Relaxed surfaces of InNbS2 (P-6m2)

Miller indices refer to the conventional cell with roughly a = 3.3 Å, c = 8.7 Å. A slab's termination, or an adsorbate's site, needn't be the most stable one. Unless it was free, the lattice is the bulk crystal's, which may come from another functional.

A (0001) slab (4 In, 4 Nb and 8 S atoms), relaxed in r2SCAN+rVV10:
16
Lattice="3.3044 0 0 0 5.7234 0 0 0 32.0548" pbc="T T F"
In 0 1.584 8.093
S 1.652 2.661 10.111
S 0 5.474 10.094
Nb 0 1.666 11.694
Nb 1.652 4.563 11.69
S 1.652 2.637 13.242
S 0 5.499 13.258
In 1.652 2.657 16.012
In 0 5.519 16.042
S 1.652 2.637 18.797
S 0 5.498 18.813
Nb 0 1.701 20.365
Nb 1.652 4.527 20.361
S 0 5.523 21.944
S 1.652 2.613 21.961
In 1.652 4.446 23.962

A (0001) slab (2 In, 2 Nb and 4 S atoms), relaxed in r2SCAN+rVV10 with the first 3 atoms held:
8
Lattice="3.3044 0 0 -1.6522 2.8617 0 0 0 29.2996" pbc="T T F"
In 0 0 13.272
S 0 0 16.027
Nb 0 1.908 17.591
S 0 0 7.409
Nb 0 1.908 8.963
S 0 0 10.53
S 0 0 19.157
In 0 0 21.822
